Relaxed structures from a DFT study of the aqueous equilibrium [Cu(C6H4O2)(H2O)2] ⇌ [Cu(C6H4O2)(OH)(H2O)]⁻ + H⁺; ligand, in any protonation state: catecholate

They can include metastable forms and fragments. Learned potentials proposed many of the starting structures.

A dissolved species (6 C, 1 Cu, 6 H and 3 O atoms, doublet), relaxed in B3LYP-D4 in a continuum of water:
16
pbc="F F F"
Cu 0.113 -2.376 -0.918
O -0.369 -0.281 -1.524
C -0.174 0.457 -0.501
C -0.383 1.874 -0.502
C -0.153 2.616 0.635
C 0.297 1.994 1.84
C 0.515 0.633 1.9
C 0.292 -0.18 0.752
O 0.482 -1.455 0.763
H -0.727 2.342 -1.427
H -0.316 3.697 0.624
H 0.47 2.612 2.725
H 0.859 0.151 2.818
O -0.021 -3.79 -2.266
H -0.232 -4.68 -1.937
H -0.654 -3.617 -2.983

A dissolved species (6 C, 1 Cu, 8 H and 4 O atoms, doublet), relaxed in B3LYP-D4 in a continuum of water:
19
pbc="F F F"
Cu -1.272 -0.632 1.392
O -0.527 1.142 0.624
C 0.32 0.934 -0.325
C 0.984 1.987 -1.019
C 1.88 1.703 -2.031
C 2.16 0.357 -2.402
C 1.542 -0.698 -1.758
C 0.61 -0.458 -0.706
O 0.008 -1.402 -0.068
H 0.764 3.018 -0.729
H 2.384 2.518 -2.558
H 2.873 0.162 -3.207
H 1.752 -1.733 -2.037
O -3.344 -1.072 1.426
O -1.011 -1.202 3.42
H -1.652 -0.783 4.017
H -3.802 -0.862 0.596
H -3.528 -2.013 1.58
H -0.142 -0.967 3.784

A dissolved species (6 C, 1 Cu, 10 H and 5 O atoms, doublet), relaxed in B3LYP-D4 in a continuum of water:
22
pbc="F F F"
Cu 1.242 -1.79 -0.228
O 0.75 -0.125 -1.028
C -0.228 0.65 -0.549
C -1.592 0.442 -0.819
C -2.565 1.3 -0.289
C -2.186 2.376 0.52
C -0.832 2.599 0.807
C 0.134 1.743 0.282
O 1.457 1.933 0.556
H -1.874 -0.401 -1.456
H -3.621 1.125 -0.512
H -2.943 3.047 0.934
H -0.52 3.433 1.441
O 1.859 -3.472 0.358
O -0.171 -1.633 1.254
O 2.723 -1.848 -1.68
H 3.53 -2.306 -1.392
H -0.543 -2.483 1.545
H 1.368 -3.781 1.133
H 3.002 -0.96 -1.96
H 1.942 1.229 0.084
H -0.932 -1.079 0.998

A dissolved species (6 C, 1 Cu, 12 H and 6 O atoms, doublet), relaxed in B3LYP-D4 in a continuum of water:
25
pbc="F F F"
Cu -0.611 1.075 2.201
O 0.794 0.368 0.32
C 0.676 -0.381 -0.834
C 1.791 -0.666 -1.622
C 1.665 -1.425 -2.792
C 0.404 -1.897 -3.166
C -0.714 -1.61 -2.376
C -0.619 -0.85 -1.191
O -1.696 -0.591 -0.446
H 2.768 -0.284 -1.307
H 2.548 -1.641 -3.399
H 0.285 -2.491 -4.076
H -1.704 -1.976 -2.662
O -1.896 1.628 0.754
O 0.473 0.693 3.689
O 0.039 3.022 2.311
O -1.487 -0.753 2.08
H 0.382 -0.235 3.949
H -1.854 0.817 0.118
H 0.228 3.441 1.454
H -1.564 -0.867 1.06
H 1.723 0.605 0.469
H 0.864 3.083 2.822
H -1.591 2.396 0.246
H -0.903 -1.459 2.399

A dissolved species (6 C, 1 Cu, 8 H and 4 O atoms, doublet), relaxed in B3LYP-D4 in a continuum of water:
19
pbc="F F F"
Cu 0.435 -1.438 1.297
O 0.62 0.612 1.028
C 0.138 0.989 -0.106
C 0.139 2.346 -0.54
C -0.397 2.691 -1.766
C -0.96 1.701 -2.62
C -0.984 0.372 -2.244
C -0.443 -0.036 -0.991
O -0.434 -1.261 -0.592
H 0.572 3.101 0.122
H -0.392 3.736 -2.089
H -1.377 2.002 -3.585
H -1.414 -0.394 -2.895
O -0.676 -2.324 2.871
O 2.136 -2.666 1.596
H 2.154 -3.084 2.471
H -0.464 -1.95 3.742
H -1.634 -2.201 2.777
H 2.983 -2.197 1.524

A dissolved species (6 C, 1 Cu, 12 H and 6 O atoms, doublet), relaxed in B3LYP-D4 in a continuum of water:
25
pbc="F F F"
Cu -0.89 0.106 1.822
O 0.444 -0.979 0.932
C 1.024 -0.577 -0.2
C 2.213 0.174 -0.25
C 2.761 0.57 -1.478
C 2.131 0.219 -2.676
C 0.953 -0.542 -2.652
C 0.414 -0.935 -1.432
O -0.742 -1.67 -1.382
H 2.707 0.434 0.691
H 3.684 1.155 -1.494
H 2.555 0.529 -3.635
H 0.45 -0.833 -3.578
O -2.069 0.961 3.044
O -1.776 -1.719 2.412
O -2.193 0.544 -0.099
O 0.233 1.867 1.54
H -2.713 -1.602 2.637
H -1.934 1.919 3.027
H -3.129 0.451 0.134
H 0.832 1.793 0.775
H -0.328 2.638 1.356
H -0.846 -1.957 -0.453
H -1.757 -2.382 1.703
H -2.023 -0.164 -0.746

A dissolved species (6 C, 1 Cu, 8 H and 4 O atoms, doublet), relaxed in B3LYP-D4 in a continuum of water:
19
pbc="F F F"
Cu 1.18 -1.804 -0.002
O -0.647 -1.274 -0.206
C -0.857 0.037 -0.061
C -2.113 0.646 -0.226
C -2.252 2.032 -0.079
C -1.151 2.837 0.234
C 0.11 2.249 0.413
C 0.231 0.876 0.266
O 1.421 0.178 0.451
H -2.971 0.019 -0.478
H -3.237 2.487 -0.216
H -1.266 3.918 0.343
H 0.99 2.849 0.664
O 2.965 -2.335 0.158
O 0.635 -3.748 -0.336
H 3.523 -1.569 0.355
H 1.348 -4.278 -0.73
H -0.13 -3.842 -0.929
H 2.222 0.723 0.378

A dissolved species with 12 outer waters (6 C, 1 Cu, 30 H and 15 O atoms, doublet), relaxed in B3LYP-D4 in a continuum of water:
52
pbc="F F F"
Cu 0.405 -0.401 1.084
O -0.355 1.619 0.485
C 0.112 2.479 1.315
C -0.187 3.872 1.261
C 0.384 4.738 2.167
C 1.282 4.265 3.175
C 1.598 2.927 3.275
C 1.026 1.991 2.369
O 1.268 0.727 2.43
H -0.869 4.225 0.484
H 0.156 5.805 2.12
H 1.717 4.982 3.875
H 2.279 2.556 4.045
O -0.012 -1.932 -0.007
H 0.064 -2.824 0.441
H -0.862 -1.866 -0.528
O -2.426 1.215 -1.243
H -3.316 1.182 -0.818
H -1.774 1.487 -0.556
O 1.069 1.486 -1.981
H 0.606 1.57 -1.122
H 0.34 1.498 -2.645
O -0.47 -1.484 -3.818
H 0.397 -1.487 -3.346
H -0.38 -2.098 -4.562
O -2.104 -1.482 -1.571
H -2.184 -0.499 -1.462
H -1.654 -1.597 -2.439
O 4.033 -1.049 -0.564
H 4.57 -1.832 -0.758
H 3.237 -1.136 -1.143
O 1.704 -1.174 -2.089
H 1.512 -0.2 -2.046
H 1.16 -1.549 -1.361
O 3.557 -0.905 2.165
H 2.861 -0.232 2.311
H 3.696 -0.93 1.188
O 2.484 -3.319 2.855
H 2.244 -3.243 3.791
H 2.86 -2.431 2.612
O -4.791 -1.851 -1.122
H -3.823 -1.851 -1.319
H -4.911 -2.529 -0.439
O 0.393 -4.165 1.34
H 1.167 -3.881 1.896
H 0.72 -4.906 0.807
O -1.119 1.261 -3.7
H -0.96 0.308 -3.868
H -1.716 1.275 -2.919
O -4.965 0.773 -0.266
H -5.05 0.802 0.699
H -4.975 -0.189 -0.497

A dissolved species with 12 outer waters (6 C, 1 Cu, 32 H and 16 O atoms, doublet), relaxed in B3LYP-D4 in a continuum of water:
55
pbc="F F F"
Cu -0.326 0.933 -0.371
O -0.267 1.851 -2.067
C 0.839 1.516 -2.756
C 1.145 2.023 -4.025
C 2.349 1.666 -4.649
C 3.244 0.796 -4.015
C 2.94 0.268 -2.751
C 1.735 0.609 -2.127
O 1.339 0.093 -0.945
H 0.444 2.707 -4.51
H 2.588 2.077 -5.633
H 4.181 0.519 -4.505
H 3.625 -0.42 -2.249
O -2.341 0.894 -0.159
O -0.017 0.611 1.581
H -0.867 0.559 2.085
H -2.859 1.657 -0.554
H -2.625 0.056 -0.633
H 0.552 1.311 2.028
O -3.75 2.905 -1.165
H -3.131 3.32 -1.824
H -3.905 3.585 -0.492
O -0.204 -3.614 2.582
H -0.262 -4.332 3.23
H -1.12 -3.238 2.507
O 1.046 -3.933 0.09
H 1.759 -3.256 0.164
H 0.588 -3.894 0.959
O 2.471 0.359 4.582
H 2.1 -0.395 4.06
H 1.988 0.349 5.422
O -2.541 0.243 2.46
H -2.736 0.571 1.549
H -3.061 0.787 3.07
O -1.92 3.718 -2.97
H -1.504 4.576 -2.803
H -1.253 3.039 -2.665
O 1.475 -1.431 2.778
H 0.903 -0.778 2.316
H 0.92 -2.244 2.835
O 2.838 -1.792 0.364
H 2.508 -1.673 1.283
H 2.353 -1.094 -0.143
O -0.198 -2.183 -1.652
H 0.365 -1.409 -1.429
H 0.136 -2.889 -1.048
O -2.781 -1.416 -1.373
H -1.847 -1.754 -1.449
H -3.243 -2.059 -0.813
O -2.674 -2.515 2.331
H -2.66 -1.531 2.399
H -3.042 -2.699 1.453
O 1.602 2.274 2.823
H 1.936 1.673 3.538
H 1.167 3.007 3.284

A dissolved species with 12 outer waters (6 C, 1 Cu, 34 H and 17 O atoms, doublet), relaxed in B3LYP-D4 in a continuum of water:
58
pbc="F F F"
Cu 0.706 -0.52 -0.446
O 0.7 1.424 -0.425
C 1.392 1.902 -1.484
C 1.596 3.266 -1.715
C 2.363 3.678 -2.815
C 2.918 2.733 -3.684
C 2.706 1.363 -3.467
C 1.934 0.944 -2.38
O 1.631 -0.35 -2.137
H 1.164 3.995 -1.024
H 2.531 4.745 -2.985
H 3.516 3.057 -4.539
H 3.124 0.613 -4.144
O -0.789 -0.829 0.825
O 1.586 -2.267 0.035
H 1.035 -2.894 0.553
H -1.686 -0.813 0.369
H -0.707 -1.723 1.257
H 1.988 -2.712 -0.758
O -0.925 -0.632 -3.313
H -1.25 -1.433 -2.839
H 0.01 -0.551 -3.023
O -1.63 1.19 2.484
H -1.664 1.887 1.785
H -1.246 0.428 1.992
O 0.92 -1.961 4.062
H 0.39 -1.18 4.346
H 1.657 -1.577 3.527
O -1.574 2.716 0.168
H -0.688 2.313 -0.027
H -2.13 2.314 -0.528
O -0.45 0.353 4.851
H -0.908 0.765 4.085
H -1.136 0.238 5.526
O -4.233 0.317 2.02
H -4.516 -0.323 2.69
H -3.349 0.636 2.323
O 2.741 -2.777 -2.322
H 2.429 -1.848 -2.473
H 2.272 -3.317 -2.976
O 2.82 -0.876 2.357
H 2.403 0.012 2.24
H 2.597 -1.37 1.547
O -2.573 1.202 -2.104
H -1.938 0.615 -2.591
H -3.231 1.476 -2.761
O 1.598 1.611 2.127
H 1.316 1.635 1.178
H 0.757 1.564 2.612
O -0.169 -3.166 1.931
H 0.177 -2.819 2.802
H -0.788 -3.884 2.133
O -3.174 -0.747 -0.287
H -3.677 -0.412 0.495
H -3.1 0.008 -0.922
O -1.881 -2.768 -1.764
H -1.136 -3.046 -1.209
H -2.429 -2.209 -1.174

A dissolved species (6 C, 1 Cu, 7 H and 4 O atoms, charge -1, doublet), relaxed in B3LYP-D4 in a continuum of water:
18
pbc="F F F"
Cu -0.455 -0.209 -2.066
O 0.756 -0.916 -0.742
C 0.549 -0.314 0.442
C 1.276 -0.618 1.6
C 1.006 0.05 2.807
C 0.007 1.025 2.858
C -0.73 1.341 1.703
C -0.471 0.683 0.494
O -1.139 0.939 -0.644
H 2.056 -1.384 1.548
H 1.582 -0.198 3.703
H -0.207 1.548 3.795
H -1.515 2.104 1.733
O 0.442 -1.467 -3.468
O -1.602 0.402 -3.453
H -2.208 1.063 -3.089
H -0.174 -1.781 -4.15
H 0.827 -2.266 -3.071

A dissolved species (6 C, 1 Cu, 5 H and 3 O atoms, charge -1, doublet), relaxed in B3LYP-D4 in a continuum of water:
15
pbc="F F F"
Cu -1.524 0.554 2.468
O -1.128 1.225 0.732
C -0.342 0.599 -0.078
C -0.059 1.104 -1.378
C 0.784 0.42 -2.231
C 1.389 -0.809 -1.83
C 1.147 -1.34 -0.583
C 0.28 -0.676 0.35
O 0.029 -1.131 1.51
H -0.526 2.046 -1.678
H 0.994 0.819 -3.226
H 2.051 -1.329 -2.526
H 1.606 -2.281 -0.268
O -2.045 0.072 4.186
H -2.654 0.729 4.552

A dissolved species (6 C, 1 Cu, 9 H and 5 O atoms, charge -1, doublet), relaxed in B3LYP-D4 in a continuum of water:
21
pbc="F F F"
Cu -1.273 0.349 1.847
O 0.174 1.205 0.865
C 0.639 0.621 -0.243
C 0.431 1.19 -1.516
C 0.961 0.614 -2.677
C 1.711 -0.562 -2.588
C 1.919 -1.156 -1.336
C 1.392 -0.59 -0.171
O 1.636 -1.199 1.021
H -0.148 2.117 -1.569
H 0.787 1.089 -3.647
H 2.132 -1.023 -3.485
H 2.499 -2.08 -1.248
O -2.578 1.184 0.42
O -2.841 -0.213 2.777
O 0.053 -0.545 2.958
H -2.588 -0.703 3.572
H -3.395 0.67 0.314
H 1.017 -0.893 1.772
H -0.347 -1.31 3.398
H -2.182 1.236 -0.466

A dissolved species (6 C, 1 Cu, 5 H and 3 O atoms, charge -1, doublet), relaxed in B3LYP-D4 in a continuum of water:
15
pbc="F F F"
Cu -2.381 -0.885 -1.013
O -1.471 -1.124 0.62
C -0.316 -0.426 0.604
C 0.582 -0.395 1.677
C 1.762 0.362 1.585
C 2.045 1.086 0.423
C 1.15 1.06 -0.661
C -0.027 0.308 -0.579
O -0.93 0.232 -1.58
H 0.349 -0.964 2.582
H 2.458 0.382 2.429
H 2.963 1.675 0.351
H 1.361 1.622 -1.575
O -3.842 -1.119 -2.101
H -3.702 -1.815 -2.761

A dissolved species (6 C, 1 Cu, 9 H and 5 O atoms, charge -1, doublet), relaxed in B3LYP-D4 in a continuum of water:
21
pbc="F F F"
Cu 1.862 0.589 -1.145
O 1.355 -0.505 0.385
C 0.063 -0.575 0.717
C -0.678 -1.762 0.54
C -2.018 -1.861 0.934
C -2.654 -0.76 1.513
C -1.945 0.436 1.687
C -0.607 0.547 1.293
O 0.041 1.727 1.494
H -0.164 -2.62 0.096
H -2.558 -2.801 0.788
H -3.699 -0.822 1.828
H -2.428 1.31 2.133
O 2.463 1.412 -2.758
O 2.168 2.08 0.069
O 1.319 -1.057 -2.339
H 0.586 -1.57 -1.959
H 0.894 1.822 0.942
H 2.805 2.296 -2.565
H 1.028 -0.799 -3.229
H 2.167 2.914 -0.423

A dissolved species (6 C, 1 Cu, 7 H and 4 O atoms, charge -1, doublet), relaxed in B3LYP-D4 in a continuum of water:
18
pbc="F F F"
Cu 2.648 -0.062 0.87
O 1.046 -1.125 0.56
C -0.101 -0.525 0.235
C -1.034 -0.063 1.182
C -2.23 0.537 0.773
C -2.508 0.693 -0.59
C -1.59 0.25 -1.552
C -0.4 -0.348 -1.143
O 0.512 -0.778 -2.062
H -0.801 -0.187 2.243
H -2.945 0.886 1.522
H -3.441 1.163 -0.912
H -1.791 0.367 -2.62
O 4.008 -1.29 1.205
O 2.042 1.694 0.728
H 4.259 -1.774 0.405
H 1.076 1.736 0.716
H 1.251 -1.174 -1.56

A dissolved species (6 C, 1 Cu, 7 H and 4 O atoms, charge -1, doublet), relaxed in B3LYP-D4 in a continuum of water:
18
pbc="F F F"
Cu -0.263 -0.005 2.068
O 1.12 -0.786 0.927
C 0.834 -0.532 -0.36
C 1.634 -0.96 -1.428
C 1.274 -0.659 -2.753
C 0.112 0.071 -3.015
C -0.701 0.506 -1.953
C -0.353 0.214 -0.629
O -1.084 0.6 0.432
H 2.542 -1.531 -1.212
H 1.909 -1 -3.576
H -0.171 0.306 -4.045
H -1.613 1.079 -2.146
O 0.563 -0.591 3.681
O -1.87 0.845 3.089
H -1.636 1.281 3.925
H 0.014 -0.362 4.444
H -2.311 1.525 2.551

A dissolved species with 12 outer waters (6 C, 1 Cu, 31 H and 16 O atoms, charge -1, doublet), relaxed in B3LYP-D4 in a continuum of water:
54
pbc="F F F"
Cu -0.043 0.285 -0.752
O 1.288 -0.376 0.514
C 1.505 0.526 1.498
C 2.44 0.336 2.52
C 2.586 1.308 3.524
C 1.8 2.464 3.503
C 0.856 2.658 2.482
C 0.7 1.693 1.483
O -0.228 1.776 0.507
H 3.044 -0.574 2.527
H 3.32 1.156 4.32
H 1.915 3.221 4.283
H 0.226 3.552 2.461
O 0.001 -1.406 -1.859
O -1.204 1.065 -2.079
H -1.502 1.931 -1.751
H 0.516 -1.27 -2.708
H 0.383 -2.211 -1.433
O -2.665 -1.646 0.638
H -2.621 -0.807 1.152
H -2.896 -1.346 -0.269
O -4.27 1.548 0.143
H -4.075 0.879 -0.552
H -3.803 1.209 0.93
O -0.171 -2.416 1.534
H -1.059 -2.223 1.144
H 0.4 -1.684 1.182
O -2.302 0.728 2.069
H -1.773 0.275 2.766
H -1.627 1.143 1.484
O -2.195 3.438 -0.385
H -1.446 2.96 0.043
H -2.968 2.855 -0.22
O 3.8 -0.646 -2.781
H 4.56 -1.078 -3.196
H 3.63 -1.157 -1.945
O 3.219 -1.94 -0.462
H 2.561 -1.311 -0.058
H 2.671 -2.73 -0.632
O 1.389 -0.932 -4.076
H 2.288 -0.79 -3.692
H 1.023 -0.03 -4.251
O -3.376 -0.338 -1.718
H -3.776 -0.626 -2.551
H -2.54 0.18 -1.956
O 0.16 1.509 -4.291
H -0.471 1.57 -5.023
H -0.399 1.362 -3.465
O -0.647 -0.753 3.778
H 0.18 -0.248 3.841
H -0.461 -1.424 3.082
O 0.963 -3.685 -0.623
H 0.574 -4.524 -0.913
H 0.522 -3.457 0.231

A dissolved species with 12 outer waters (6 C, 1 Cu, 31 H and 16 O atoms, charge -1, doublet), relaxed in B3LYP-D4 in a continuum of water:
54
pbc="F F F"
Cu -0.269 0.109 -0.365
O 0.951 -1.083 0.561
C 1.086 -0.73 1.857
C 1.864 -1.446 2.772
C 1.958 -1.011 4.103
C 1.278 0.138 4.518
C 0.495 0.863 3.606
C 0.398 0.435 2.28
O -0.334 1.087 1.34
H 2.392 -2.342 2.434
H 2.568 -1.575 4.813
H 1.351 0.476 5.555
H -0.041 1.764 3.914
O -0.212 -1.089 -2.021
O -1.448 1.284 -1.324
H -1.806 1.957 -0.721
H -1.117 -1.106 -2.406
H -0.003 -2.011 -1.728
O 0.537 -3.381 -0.729
H -0.34 -3.732 -0.438
H 0.757 -2.667 -0.077
O -2.903 0.191 1.846
H -3.523 0.922 1.703
H -2.013 0.583 1.68
O -2.865 -0.547 -2.478
H -2.467 0.293 -2.084
H -3.41 -0.282 -3.233
O 1.776 2.915 0.621
H 2.152 2.467 -0.177
H 1.029 2.34 0.888
O 2.655 1.779 -1.723
H 1.824 1.926 -2.227
H 2.761 0.805 -1.607
O 2.58 -3.189 -2.588
H 1.808 -3.388 -2.013
H 2.196 -2.984 -3.454
O -1.943 -4.083 0.182
H -2.476 -3.248 0.097
H -2.439 -4.751 -0.315
O 0.157 4.616 -0.85
H 0.813 4.134 -0.29
H 0.125 4.068 -1.663
O 3.127 -0.86 -1.062
H 3.008 -1.615 -1.678
H 2.381 -0.961 -0.42
O -3.393 -1.799 -0.041
H -3.291 -1.379 -0.923
H -3.202 -1.085 0.612
O 0.235 2.592 -2.841
H -0.039 2.564 -3.769
H -0.458 2.069 -2.323
O -1.812 3.395 0.802
H -1.197 3.905 0.23
H -1.258 2.666 1.156

A dissolved species with 12 outer waters (6 C, 1 Cu, 33 H and 17 O atoms, charge -1, doublet), relaxed in B3LYP-D4 in a continuum of water:
57
pbc="F F F"
Cu 0.193 0.445 0.079
O -0.357 -1.026 -1.116
C -0.166 -0.676 -2.409
C -0.585 -1.464 -3.485
C -0.345 -1.038 -4.802
C 0.314 0.171 -5.04
C 0.74 0.967 -3.964
C 0.504 0.552 -2.649
O 0.897 1.255 -1.567
H -1.098 -2.408 -3.285
H -0.677 -1.658 -5.639
H 0.501 0.504 -6.064
H 1.258 1.914 -4.136
O 1.215 1.897 1.089
O -0.351 -0.425 1.713
O -1.956 1.815 0.182
H 1.147 2.759 0.617
H 1.059 2.037 2.056
H -0.706 -1.313 1.553
H -1.992 1.821 1.163
H -2.676 1.19 -0.08
O 3.277 -1.312 0.912
H 3.367 -0.585 0.255
H 2.601 -1.912 0.523
O 1.742 -0.744 3.212
H 0.915 -0.625 2.637
H 2.436 -0.887 2.53
O -1.721 1.363 2.967
H -2.466 1.011 3.475
H -1.27 0.565 2.53
O -2.525 -2.345 -0.321
H -1.719 -1.884 -0.684
H -2.193 -2.744 0.507
O 3.501 0.687 -1.055
H 2.564 0.949 -1.253
H 3.908 1.488 -0.692
O -0.808 -3.477 1.701
H -0.065 -3.412 1.061
H -0.375 -3.377 2.58
O 0.681 -3.127 4.056
H 1.129 -2.273 3.825
H 0.193 -2.941 4.872
O 0.998 3.851 -0.848
H 0.974 2.978 -1.313
H 0.056 4.135 -0.836
O -1.749 4.362 -0.721
H -2.157 4.433 -1.597
H -1.92 3.428 -0.43
O 0.89 1.924 3.796
H 1.285 1.025 3.781
H -0.078 1.764 3.729
O 1.231 -2.929 -0.144
H 0.657 -2.248 -0.596
H 1.469 -3.572 -0.827
O -3.935 -0.012 -0.337
H -3.484 -0.895 -0.289
H -4.329 0.02 -1.222

A dissolved species with 12 outer waters (6 C, 1 Cu, 33 H and 17 O atoms, charge -1, doublet), relaxed in B3LYP-D4 in a continuum of water:
57
pbc="F F F"
Cu 0.49 -0.095 0.439
O -0.138 -1.13 -1.127
C -0.333 -0.316 -2.185
C -0.73 -0.776 -3.445
C -0.883 0.129 -4.51
C -0.642 1.491 -4.31
C -0.248 1.962 -3.047
C -0.091 1.07 -1.979
O 0.29 1.441 -0.749
H -0.913 -1.845 -3.586
H -1.191 -0.239 -5.492
H -0.76 2.197 -5.136
H -0.056 3.026 -2.881
O 1.591 1.089 1.753
O 0.756 -1.682 1.538
O -1.532 0.295 1.707
H 1.603 2.016 1.421
H 1.094 1.117 2.608
H 1.225 -2.352 1.02
H -1.984 -0.569 1.74
H -2.144 0.973 1.327
O -1.096 4.218 1.784
H -0.251 4.061 1.303
H -0.896 3.985 2.721
O 2.498 -1.38 -3.686
H 2.258 -2.068 -3.017
H 1.637 -1.037 -3.98
O 1.75 -2.995 -1.596
H 1.073 -2.305 -1.369
H 1.213 -3.811 -1.696
O -1.852 -3.167 -0.799
H -1.246 -2.397 -0.975
H -1.946 -3.134 0.178
O -0.433 3.528 4.405
H -1.154 3.647 5.041
H -0.294 2.553 4.354
O -2.849 2.441 0.693
H -3.729 2.648 1.041
H -2.243 3.116 1.101
O -0.144 -5.088 -1.712
H -0.813 -4.461 -1.327
H -0.01 -5.763 -1.031
O 1.231 -1.526 4.115
H 1.095 -1.641 3.122
H 0.771 -2.273 4.525
O -0.075 0.866 3.917
H -0.727 0.641 3.207
H 0.339 0.004 4.17
O -1.725 -2.503 1.898
H -0.75 -2.258 1.804
H -1.798 -3.01 2.719
O 1.223 3.514 0.45
H 1.889 4.039 -0.019
H 0.877 2.829 -0.2
O 3.362 0.539 -1.852
H 3.082 -0.123 -2.527
H 4.329 0.507 -1.868
